Relaxed structures from a DFT study of an O vacancy near the interface of amorphous Al2O3 on amorphous InGaZn4O7

They can include metastable forms and reference structures, such as a clean host or a free molecule. Learned potentials proposed many of the starting structures, and made any amorphous part.

A periodic cell (Al52Ga11In11O154Zn44), relaxed in r2SCAN:
272
Lattice="11 0 0 0 11 0 0 0 25.5228" pbc="T T T"
Al 3.607 1.376 0.031
O 5.497 3.899 0.143
Zn 3.553 4.404 0.088
O 8.564 7.782 0.155
Zn 0.534 1.332 0.279
Al 10.65 4.59 0.366
Zn 5.075 8.657 0.374
Ga 6.612 0.507 0.513
Zn 2.19 7.025 0.455
Zn 10.493 7.918 0.511
O 6.981 9.735 0.558
In 7.531 5.802 0.686
O 3.196 8.883 0.789
Zn 8.595 2.28 1.447
O 2.971 5.616 1.439
O 5.974 7.211 1.386
O 3.944 1.872 1.684
O 10.387 1.53 1.844
O 7.724 3.955 2.045
O 6.851 1.352 2.116
O 10.836 4.471 2.142
O 0.877 7.606 2.076
In 7.731 8.44 2.129
In 5.677 3.185 2.306
Zn 4.464 6.509 2.399
O 8.617 6.55 2.501
Zn 1.349 5.668 2.623
Zn 2.38 8.905 2.685
Zn 10.721 10.879 2.839
O 9.543 9.32 2.974
O 1.676 10.685 2.991
Ga 3.051 0.953 3.057
Zn 0.318 2.764 3.184
O 4.86 4.867 3.34
In 8.923 4.799 3.627
Zn 10.531 7.684 3.56
O 3.801 7.896 3.635
O 6.961 9.562 3.675
Zn 6.343 0.588 3.845
O 2.152 2.427 3.796
O 4.42 10.954 3.779
O 5.447 2.467 4.423
O 1.935 5.462 4.476
Zn 5.242 8.979 4.461
Ga 8.668 9.986 4.643
O 10.167 3.335 4.704
In 3.406 3.839 4.722
O 10.304 0.131 4.813
Zn 5.737 5.776 4.839
O 0.982 8.39 4.832
O 9.939 6.337 5
Zn 2.635 7.263 5.113
O 7.557 5.016 5.268
Zn 1.064 10.334 5.259
O 7.681 0.422 5.359
Zn 4.369 0.639 5.635
O 6.374 7.408 5.582
In 0.344 4.811 5.781
Zn 9.443 1.601 5.867
Ga 8.155 6.853 5.909
O 8.936 8.659 5.907
O 2.524 0.297 6.146
O 4.679 4.678 6.116
In 6.468 3.269 6.181
O 5.004 9.784 6.237
In 10.823 7.98 6.597
O 1.897 3.584 6.652
Zn 1.519 1.675 6.924
O 3.315 7.697 6.863
Zn 6.648 10.779 6.903
O 5.465 1.461 7.073
O 8.224 2.482 7.128
Zn 5.388 8.12 7.238
Zn 2.988 9.636 7.328
O 0.897 9.534 7.419
O 0.608 6.195 7.452
O 10.741 1.48 7.571
O 8.702 6.791 7.744
Zn 4.691 5.119 7.995
O 6.247 4.011 8.263
Zn 2.374 6.812 8.264
O 6.757 9.59 8.426
Zn 4.244 1.167 8.535
Zn 9.719 2.881 8.482
Ga 2 3.821 8.51
O 5.597 6.754 8.586
Zn 0.089 10.835 8.579
Zn 7.002 2.28 8.726
Zn 7.305 5.604 8.826
Zn 10.263 5.719 8.907
O 2.626 2.133 8.951
O 3.893 10.289 8.983
In 8.36 8.455 9.068
O 3.136 5.091 9.178
O 8.812 4.463 9.341
O 0.415 3.973 9.405
O 9.532 10.101 9.653
O 5.691 1.363 9.922
O 2.465 7.645 9.957
O 8.58 2.01 10.055
Zn 5.712 10.191 10.052
O 1.185 10.919 10.232
O 10.486 7.117 10.261
O 7.546 7.089 10.449
Zn 5.548 7.298 10.432
In 2.867 9.587 10.711
Ga 8.572 0.327 10.768
In 2.136 1.658 10.943
Ga 8.47 3.661 11.046
Ga 1.113 7.206 11.089
Zn 3.473 5.114 11.17
Zn 0.412 4.353 11.331
Zn 10.787 9.899 11.29
Ga 5.465 2.428 11.352
O 6.668 3.831 11.443
O 4.775 8.837 11.351
O 7.147 10.41 11.37
O 3.795 3.186 11.717
Zn 9.027 6.921 11.702
O 9.625 4.922 11.821
O 3.368 0.319 11.974
O 4.948 6.09 11.973
O 1.2 8.787 12.045
O 1.688 5.688 12.095
O 9.791 0.336 12.156
O 0.786 2.634 12.184
O 9.346 8.618 12.65
Zn 6.503 5.293 12.761
O 8.596 2.671 12.919
Zn 4.651 7.745 13.017
Zn 7.702 9.537 12.982
O 5.655 1.581 13.128
Ga 10.266 1.857 13.057
Al 4.189 0.447 13.477
Zn 10.993 8.641 13.627
Zn 4.314 3.367 13.715
O 8.016 6.125 13.65
Zn 9.632 5.109 13.761
Ga 7.163 2.407 14.02
Al 1.832 5.947 14.008
O 2.925 7.372 13.955
Zn 1.586 2.706 14.197
O 0.135 6.755 14.157
O 6.317 8.175 14.189
O 2.787 4.379 14.29
O 4.199 9.838 14.332
O 0.319 1.204 14.377
O 10.81 3.848 14.435
O 6.164 3.989 14.371
O 7.102 10.592 14.586
O 3.454 1.518 14.674
Al 2.798 8.802 14.943
O 1.228 9.603 14.873
Al 7.593 7.19 14.996
Al 5.764 9.607 15.245
O 8.064 1.882 15.623
Al 0.326 10.971 15.551
O 9.071 7.817 15.83
Al 8.067 0.151 15.906
Al 10.856 6.819 15.943
O 9.647 10.395 15.866
O 1.363 5.672 15.955
Al 0.133 4.186 16.128
Al 5.858 4.624 16.101
O 4.353 5.686 16.061
Al 3.061 4.358 16.192
Al 4.157 1.521 16.34
O 1.678 3.139 16.264
O 6.964 6.159 16.305
O 4.637 3.216 16.353
O 5.194 0.081 16.48
O 9.847 5.484 16.528
O 3.111 8.271 16.598
O 6.404 8.882 16.742
Al 9.705 9.008 16.959
O 0.667 0.477 17.137
O 0.281 8.197 17.07
Al 8.501 2.607 17.213
O 10.235 3.066 17.191
O 7.286 3.903 17.187
Al 1.409 1.957 17.546
Al 8.318 5.412 17.489
Al 3.552 6.527 17.47
O 7.663 0.098 17.657
O 3.112 1.427 17.768
O 3.041 4.801 17.942
Al 1.866 8.625 17.872
Al 6.396 7.597 17.958
Al 6.017 10.392 17.953
O 5.021 6.641 18.493
O 7.721 6.663 18.65
O 9.4 9.468 18.639
O 2.403 7.183 18.665
O 8.928 1.936 18.843
O 2.307 10.036 18.82
O 1.135 2.959 18.973
O 9.13 4.61 19.041
Al 10.27 3.205 19.104
O 5.841 8.991 19.092
Al 8.946 0.193 19.18
Al 3.352 0.436 19.206
O 5.169 0.459 19.254
Al 2.469 4.217 19.469
Al 5.609 3.228 19.924
O 6.405 4.744 20.035
Al 9.984 8.55 20.029
O 3.862 3.08 20.063
O 1.107 5.297 20.093
Al 5.167 6.012 20.132
O 0.716 8.474 20.059
O 10.666 0.289 20.225
Al 8.249 5.668 20.151
Al 1.983 6.984 20.361
Al 1.195 10.191 20.384
O 9.414 7.005 20.454
O 7.759 10.936 20.504
Al 4.955 8.71 20.603
O 3.561 5.575 20.651
O 2.448 0.469 20.758
Al 6.112 0.444 20.897
O 10.505 3.068 20.925
O 3.251 8.354 21.002
O 5.873 2.155 21.21
O 5.83 7.254 21.191
Al 0.576 4.361 21.461
O 9.459 9.214 21.585
O 5.206 10.101 21.599
Al 10.724 1.455 21.652
Al 4.009 2.702 21.913
O 2.229 3.717 22.04
O 8.373 5.578 21.994
O 1.808 6.649 22.148
Al 9.032 7.344 22.174
Al 8.403 10.533 22.192
O 0.914 10.096 22.321
O 9.211 1.173 22.496
Al 3.277 5.377 22.547
Al 2.306 0.329 22.584
O 3.899 1.174 22.774
O 4.69 4.126 22.784
Al 2.944 8.091 22.786
O 6.816 0.355 22.915
O 1.036 1.649 22.904
O 10.776 4.811 22.971
O 7.63 7.955 23.006
Al 5.966 7.257 23.107
O 4.198 6.858 23.155
O 10.442 7.532 23.241
Al 8.921 4.614 23.345
O 7.529 3.404 23.366
Al 10.615 9.338 23.406
Al 5.029 10.593 23.377
Al 7.874 1.687 23.545
O 3.222 9.858 23.472
Al 0.802 6.378 23.693
Al 1.607 3.28 23.823
O 8.956 9.984 23.857
Al 6.013 4.232 23.993
O 5.725 8.911 24.049
O 2.24 5.094 24.07
O 6.53 5.891 24.171
O 1.923 7.871 24.251
Al 7.712 8.914 24.557
O 3.03 2.771 24.734
O 5.033 0.441 25.047
Al 2.106 9.593 25.04
O 0.376 3.163 25.134
O 9.051 4.749 25.112
O 0.285 9.555 25.093
O 7.976 1.481 25.259
O 2.156 0.362 25.436
O 0.305 6.159 25.429

A periodic cell (Al52Ga11In11O154Zn44), relaxed in r2SCAN:
272
Lattice="11 0 0 0 11 0 0 0 25.5228" pbc="T T T"
O 2.178 0.322 0.043
Zn 3.568 4.391 0.046
Al 3.617 1.358 0.062
Zn 0.555 1.336 0.203
O 5.516 3.889 0.174
O 8.57 7.775 0.173
Al 10.684 4.588 0.348
Zn 2.272 6.947 0.34
Zn 10.53 7.922 0.433
Zn 5.095 8.653 0.363
Ga 6.65 0.518 0.498
O 7.007 9.745 0.568
In 7.569 5.837 0.652
O 3.213 8.838 0.785
Zn 8.624 2.316 1.431
O 2.999 5.608 1.446
O 6.016 7.216 1.43
O 3.958 1.882 1.721
O 10.432 1.567 1.846
O 6.875 1.37 2.121
O 7.769 3.999 2.067
O 10.861 4.483 2.142
O 0.87 7.615 2.098
In 7.753 8.471 2.113
In 5.712 3.206 2.272
Zn 4.47 6.532 2.383
Zn 1.36 5.719 2.583
O 8.706 6.621 2.58
Zn 2.373 8.891 2.616
Zn 10.721 10.907 2.799
O 9.546 9.376 2.964
Ga 3.059 0.957 3.063
O 1.682 10.674 3.068
Zn 0.341 2.791 3.17
O 4.878 4.889 3.328
Zn 10.481 7.684 3.529
In 8.95 4.831 3.643
O 3.802 7.914 3.637
O 6.958 9.589 3.659
O 2.163 2.428 3.829
O 4.407 10.991 3.849
Zn 6.317 0.631 3.857
O 5.504 2.526 4.388
O 1.959 5.467 4.454
Zn 5.281 8.952 4.457
Ga 8.657 10.018 4.611
O 10.207 3.374 4.713
In 3.442 3.849 4.662
O 10.3 0.168 4.805
Zn 5.747 5.756 4.84
O 0.934 8.38 4.866
O 9.964 6.312 5.058
Zn 2.618 7.305 5.093
Zn 1.063 10.331 5.154
O 7.572 5.022 5.285
O 7.68 0.44 5.366
O 6.356 7.384 5.59
Zn 4.303 0.504 5.727
In 0.388 4.828 5.756
O 8.925 8.646 5.816
Zn 9.44 1.576 5.915
Ga 8.135 6.867 5.929
O 4.648 4.67 6.108
O 2.444 0.217 6.215
In 6.459 3.248 6.183
O 5.092 9.754 6.227
In 10.764 7.952 6.607
O 1.841 3.57 6.665
O 3.268 7.724 6.861
Zn 6.674 10.785 6.926
O 5.418 1.455 7.048
Zn 1.52 1.648 7.007
O 8.213 2.477 7.145
Zn 5.355 8.144 7.262
O 0.593 6.159 7.447
O 0.782 9.453 7.549
Zn 2.804 9.588 7.454
O 10.717 1.481 7.603
O 8.745 6.889 7.752
Zn 4.684 5.124 7.992
O 6.253 4.042 8.22
Zn 2.351 6.8 8.259
Zn 9.708 2.875 8.538
Ga 1.981 3.836 8.518
O 6.795 9.616 8.463
Zn 4.247 1.173 8.563
O 5.593 6.764 8.57
Zn 0.043 10.842 8.647
Zn 6.997 2.343 8.778
O 2.601 2.135 8.915
Zn 7.301 5.636 8.864
Zn 10.248 5.73 8.943
O 3.866 10.294 8.957
O 3.123 5.109 9.157
In 8.393 8.496 9.19
O 8.796 4.481 9.341
O 0.395 3.989 9.405
O 9.515 10.166 9.732
O 5.682 1.397 9.934
O 2.388 7.71 9.903
O 8.551 2.053 10.079
Zn 5.719 10.216 10.078
O 10.418 7.159 10.253
O 1.189 10.976 10.251
Zn 5.528 7.305 10.425
O 7.531 7.082 10.459
In 2.852 9.615 10.721
Ga 8.559 0.395 10.86
In 2.153 1.705 10.967
Ga 8.44 3.685 11.098
Ga 1.058 7.274 11.066
Zn 3.449 5.116 11.228
O 4.764 8.859 11.303
Ga 5.449 2.465 11.387
O 6.623 3.902 11.361
Zn 0.403 4.37 11.358
Zn 10.802 10.053 11.428
O 7.14 10.439 11.406
O 3.756 3.191 11.651
O 9.618 4.926 11.838
Zn 8.995 6.944 11.78
O 3.42 0.339 11.925
O 4.925 6.14 11.948
O 1.664 5.747 12.027
O 1.19 8.835 12.039
O 9.797 0.501 12.199
O 0.806 2.675 12.19
O 9.367 8.702 12.614
Zn 6.474 5.329 12.75
O 8.502 2.709 12.96
Zn 4.651 7.801 13.021
Zn 7.707 9.579 13.037
O 5.622 1.657 13.155
Ga 10.252 2.031 13.2
Al 4.199 0.439 13.458
O 8.023 6.199 13.593
Zn 10.981 8.633 13.655
Zn 9.586 5.1 13.817
Zn 4.339 3.344 13.856
O 2.906 7.398 13.917
Al 1.835 5.961 13.977
O 0.106 6.72 14.103
O 6.343 8.245 14.124
Ga 7.13 2.473 14.158
Zn 1.686 2.595 14.193
O 2.775 4.404 14.179
O 0.362 1.139 14.326
O 6.176 4.109 14.326
O 4.204 9.816 14.274
O 10.685 3.699 14.402
O 3.41 1.45 14.643
O 7.123 10.634 14.609
Al 2.789 8.807 14.947
O 1.199 9.575 14.881
Al 7.588 7.245 14.971
Al 5.762 9.654 15.241
Al 0.329 10.977 15.573
O 7.781 1.932 15.805
O 9.104 7.824 15.774
O 1.332 5.624 15.874
Al 10.829 6.777 15.915
O 9.625 10.431 15.908
Al 8.057 0.222 15.964
O 4.296 5.715 16.036
O 1.768 3.101 16.141
O 4.598 3.228 16.133
Al 0.148 4.106 16.083
Al 5.837 4.719 16.075
Al 3.037 4.374 16.153
Al 4.099 1.526 16.341
O 6.872 6.29 16.254
O 9.815 5.401 16.404
O 5.126 0.051 16.452
O 3.106 8.277 16.587
O 6.405 8.89 16.713
Al 9.711 9 16.952
O 0.732 0.471 17.127
O 7.212 4.027 17.082
O 0.266 8.14 17.062
O 10.654 3.033 17.335
Al 1.289 2.061 17.549
Al 8.378 5.305 17.486
Al 3.567 6.479 17.517
O 7.547 0.166 17.703
Al 7.476 2.34 17.744
O 3.075 1.47 17.752
O 3.014 4.762 17.922
Al 6.422 7.494 17.861
Al 1.855 8.604 17.852
Al 5.937 10.305 17.936
O 5.062 6.534 18.487
O 7.77 6.608 18.57
O 9.388 9.471 18.629
O 2.426 7.187 18.664
O 8.951 1.905 18.791
O 2.222 10.017 18.809
O 9.139 4.574 19.022
Al 10.265 3.163 19.065
O 5.88 8.879 19.059
Al 8.987 0.194 19.223
Al 3.248 0.44 19.156
O 1.271 2.845 19.165
O 5.025 0.233 19.256
Al 2.545 4.131 19.503
Al 5.84 3.051 19.654
Al 9.954 8.522 20.025
O 4.004 3.095 20.075
O 6.484 4.707 20.133
O 1.129 5.289 20.068
Al 8.197 5.605 20.137
Al 5.213 5.914 20.149
O 0.687 8.422 20.08
O 10.656 0.261 20.249
Al 1.993 6.939 20.351
O 9.33 6.997 20.448
Al 1.187 10.14 20.391
O 7.763 10.909 20.521
Al 4.984 8.671 20.58
O 3.572 5.575 20.659
O 2.436 0.424 20.754
Al 6.073 0.378 20.751
O 10.454 3.061 20.934
O 3.267 8.358 20.996
O 5.934 2.069 21.183
O 5.831 7.209 21.205
Al 0.569 4.343 21.413
Al 10.734 1.454 21.645
O 9.471 9.2 21.606
O 5.303 10.04 21.624
Al 4.309 2.637 21.821
O 8.394 5.555 22.027
O 2.181 3.774 22.056
O 1.818 6.647 22.152
Al 9.02 7.307 22.175
Al 8.39 10.518 22.211
O 0.948 10.059 22.33
Al 2.351 0.33 22.541
O 9.232 1.149 22.518
Al 3.279 5.334 22.523
O 3.954 1.165 22.759
O 4.711 4.088 22.826
Al 2.956 8.082 22.761
O 1.058 1.619 22.916
O 10.799 4.805 22.971
O 7.632 7.93 23.021
O 6.858 0.305 23.059
Al 5.962 7.24 23.095
O 4.196 6.839 23.174
Al 8.966 4.581 23.338
O 10.434 7.509 23.259
O 7.555 3.389 23.411
Al 10.621 9.323 23.365
Al 5.077 10.609 23.366
O 3.249 9.869 23.491
Al 7.903 1.669 23.561
Al 0.802 6.359 23.657
Al 1.639 3.265 23.772
O 8.981 9.955 23.875
Al 6.04 4.224 24.003
O 2.279 5.101 24.109
O 5.745 8.888 24.079
O 6.518 5.892 24.221
O 1.926 7.881 24.236
Al 7.709 8.912 24.542
O 3.005 2.736 24.774
Al 2.126 9.586 25.02
O 5.045 0.434 25.089
O 0.386 3.161 25.11
O 9.077 4.748 25.127
O 0.3 9.563 25.083
O 8.039 1.492 25.291
O 0.339 6.159 25.432

A periodic cell (Al52Ga11In11O154Zn44, charge +1, net moment 1 μB), relaxed in r2SCAN:
272
Lattice="11 0 0 0 11 0 0 0 25.5228" pbc="T T T"
O 2.189 0.345 0.03
Al 3.632 1.375 0.063
Zn 3.581 4.414 0.061
Zn 0.566 1.353 0.221
O 5.534 3.921 0.174
O 8.579 7.781 0.166
Al 10.686 4.601 0.355
Zn 2.253 6.98 0.374
Zn 5.102 8.661 0.362
Ga 6.656 0.521 0.509
Zn 10.53 7.935 0.458
O 7.014 9.749 0.564
In 7.572 5.837 0.66
O 3.222 8.858 0.79
Zn 8.63 2.315 1.431
O 3.001 5.623 1.448
O 6.018 7.221 1.418
O 3.973 1.891 1.72
O 10.434 1.571 1.845
O 6.885 1.371 2.125
O 7.778 3.996 2.066
O 10.866 4.49 2.146
O 0.885 7.622 2.098
In 7.756 8.47 2.113
In 5.725 3.211 2.278
Zn 4.479 6.537 2.386
Zn 1.367 5.716 2.595
O 8.698 6.613 2.562
Zn 2.391 8.901 2.632
Zn 10.721 10.906 2.794
O 9.555 9.367 2.957
Ga 3.069 0.964 3.06
O 1.687 10.684 3.057
Zn 0.345 2.793 3.174
O 4.885 4.893 3.326
Zn 10.497 7.688 3.536
In 8.956 4.832 3.643
O 3.811 7.914 3.641
O 6.965 9.588 3.657
O 2.169 2.431 3.824
O 4.411 10.992 3.844
Zn 6.321 0.631 3.861
O 5.508 2.528 4.385
O 1.967 5.466 4.459
Zn 5.293 8.945 4.462
Ga 8.663 10.013 4.609
O 10.211 3.373 4.713
In 3.451 3.848 4.66
O 10.303 0.164 4.797
Zn 5.751 5.757 4.842
O 0.948 8.384 4.865
O 9.974 6.314 5.045
Zn 2.63 7.3 5.099
Zn 1.073 10.334 5.135
O 7.579 5.025 5.283
O 7.683 0.432 5.366
O 6.361 7.386 5.591
Zn 4.301 0.496 5.723
In 0.393 4.824 5.756
O 8.935 8.642 5.815
Zn 9.439 1.57 5.909
Ga 8.14 6.865 5.926
O 4.653 4.668 6.106
O 2.443 0.207 6.215
In 6.46 3.247 6.181
O 5.086 9.746 6.229
In 10.774 7.95 6.604
O 1.842 3.558 6.664
O 3.272 7.711 6.87
Zn 6.672 10.776 6.922
O 5.418 1.447 7.043
Zn 1.511 1.639 6.993
O 8.215 2.474 7.137
Zn 5.355 8.135 7.265
O 0.593 6.152 7.445
Zn 2.808 9.578 7.45
O 10.715 1.463 7.601
O 0.794 9.425 7.578
O 8.744 6.877 7.75
Zn 4.682 5.115 7.991
O 6.249 4.028 8.223
Zn 2.346 6.795 8.267
Zn 9.707 2.861 8.53
Ga 1.979 3.819 8.516
O 6.792 9.604 8.458
Zn 4.241 1.155 8.552
O 5.589 6.753 8.574
Zn 0.04 10.827 8.645
Zn 6.996 2.322 8.762
O 2.602 2.122 8.923
Zn 7.298 5.625 8.854
Zn 10.246 5.72 8.935
O 3.868 10.276 8.962
O 3.12 5.093 9.157
In 8.387 8.483 9.179
O 8.794 4.47 9.331
O 0.392 3.973 9.4
O 9.513 10.147 9.736
O 5.678 1.382 9.919
O 2.405 7.672 9.931
O 8.548 2.033 10.068
Zn 5.71 10.2 10.07
O 10.42 7.146 10.25
O 1.186 10.953 10.254
Zn 5.524 7.293 10.429
O 7.526 7.072 10.455
In 2.849 9.593 10.722
Ga 8.554 0.378 10.857
In 2.147 1.682 10.962
Ga 8.44 3.674 11.077
Ga 1.053 7.252 11.074
Zn 3.437 5.117 11.207
Zn 0.401 4.349 11.347
O 4.763 8.841 11.322
Ga 5.443 2.453 11.362
O 6.622 3.883 11.369
Zn 10.797 10.03 11.42
O 7.128 10.425 11.399
O 3.758 3.188 11.67
O 9.619 4.918 11.824
Zn 8.992 6.923 11.763
O 3.418 0.322 11.918
O 1.652 5.723 12.043
O 4.917 6.117 11.954
O 1.176 8.813 12.048
O 9.786 0.467 12.209
O 0.805 2.655 12.192
O 9.338 8.666 12.633
Zn 6.468 5.309 12.749
O 8.516 2.7 12.912
Zn 4.629 7.769 13.025
Zn 7.667 9.528 13.012
O 5.622 1.633 13.13
Ga 10.251 2.005 13.186
Al 4.201 0.418 13.447
O 8.013 6.165 13.592
Zn 10.962 8.609 13.654
Zn 4.309 3.34 13.789
Zn 9.6 5.092 13.793
O 2.889 7.372 13.931
Al 1.813 5.941 13.985
Ga 7.128 2.459 14.076
O 0.088 6.702 14.126
Zn 1.664 2.594 14.194
O 2.762 4.389 14.21
O 6.316 8.186 14.18
O 0.347 1.131 14.345
O 6.153 4.06 14.334
O 4.185 9.795 14.276
O 10.682 3.685 14.399
O 3.401 1.45 14.618
O 7.056 10.616 14.571
Al 2.77 8.788 14.945
O 1.181 9.553 14.889
Al 7.586 7.182 14.986
Al 5.734 9.613 15.252
Al 0.314 10.953 15.572
O 7.922 1.933 15.688
O 9.083 7.79 15.808
Al 8.051 0.193 15.861
O 1.307 5.601 15.899
Al 10.805 6.751 15.941
O 9.603 10.395 15.883
O 4.307 5.694 16.043
Al 0.116 4.081 16.087
Al 5.807 4.649 16.083
O 1.74 3.084 16.163
O 4.582 3.197 16.184
Al 3.019 4.361 16.162
Al 4.045 1.505 16.32
O 6.936 6.152 16.261
O 9.781 5.366 16.418
O 5.069 0.027 16.453
O 3.096 8.262 16.59
O 6.452 8.912 16.74
Al 9.696 8.989 16.958
O 0.689 0.431 17.147
O 0.248 8.131 17.087
O 7.146 3.908 17.197
O 10.583 2.984 17.322
Al 1.255 2.028 17.548
Al 8.303 5.305 17.466
Al 3.563 6.496 17.5
O 7.486 0.319 17.594
Al 7.722 2.248 17.559
O 3.043 1.459 17.752
O 3.021 4.777 17.925
Al 6.416 7.573 17.942
Al 1.847 8.608 17.87
Al 5.932 10.376 17.93
O 5.052 6.593 18.49
O 7.749 6.628 18.583
O 9.365 9.518 18.628
O 2.425 7.186 18.669
O 2.276 10.017 18.823
O 8.944 1.914 18.85
O 9.121 4.584 19.012
O 1.24 2.877 19.131
Al 10.281 3.202 19.077
O 5.855 8.961 19.074
Al 3.276 0.459 19.166
Al 9.086 0.218 19.319
O 5.081 0.36 19.251
Al 2.52 4.153 19.486
Al 5.788 3.133 19.731
Al 9.964 8.543 20.012
O 3.985 3.119 20.067
O 6.466 4.741 20.107
O 1.127 5.295 20.077
Al 8.219 5.633 20.133
Al 5.199 5.963 20.146
O 0.694 8.447 20.053
O 10.699 0.288 20.268
Al 2.001 6.946 20.357
O 9.35 7.017 20.435
Al 1.235 10.139 20.408
O 7.778 10.94 20.519
Al 4.963 8.706 20.594
O 3.571 5.599 20.662
O 2.459 0.447 20.762
Al 6.096 0.419 20.802
O 10.472 3.079 20.942
O 3.25 8.384 21.003
O 5.928 2.124 21.186
O 5.83 7.248 21.193
Al 0.585 4.358 21.436
O 9.478 9.225 21.586
O 5.277 10.08 21.616
Al 10.755 1.48 21.674
Al 4.251 2.673 21.843
O 8.403 5.574 22.01
O 2.212 3.768 22.058
O 1.819 6.659 22.155
Al 9.033 7.331 22.166
Al 8.401 10.528 22.218
O 0.963 10.067 22.331
O 9.242 1.163 22.517
Al 3.288 5.361 22.534
Al 2.361 0.343 22.557
O 3.959 1.186 22.765
O 4.719 4.12 22.818
Al 2.953 8.101 22.774
O 1.074 1.635 22.929
O 6.856 0.338 23.008
O 10.805 4.823 22.977
O 7.641 7.958 23.004
Al 5.972 7.263 23.094
O 4.205 6.865 23.167
O 10.443 7.53 23.249
Al 8.965 4.606 23.338
O 7.56 3.409 23.399
Al 10.637 9.338 23.382
Al 5.077 10.621 23.375
O 3.255 9.885 23.496
Al 7.908 1.69 23.557
Al 0.807 6.377 23.669
Al 1.657 3.286 23.794
O 8.987 9.97 23.872
Al 6.047 4.246 24.002
O 2.283 5.114 24.105
O 5.754 8.91 24.07
O 6.537 5.912 24.203
O 1.931 7.894 24.245
Al 7.723 8.917 24.545
O 3.034 2.76 24.774
Al 2.133 9.603 25.033
O 5.059 0.45 25.082
O 0.402 3.177 25.119
O 9.08 4.757 25.124
O 0.307 9.577 25.093
O 8.033 1.498 25.282
O 0.337 6.173 25.434
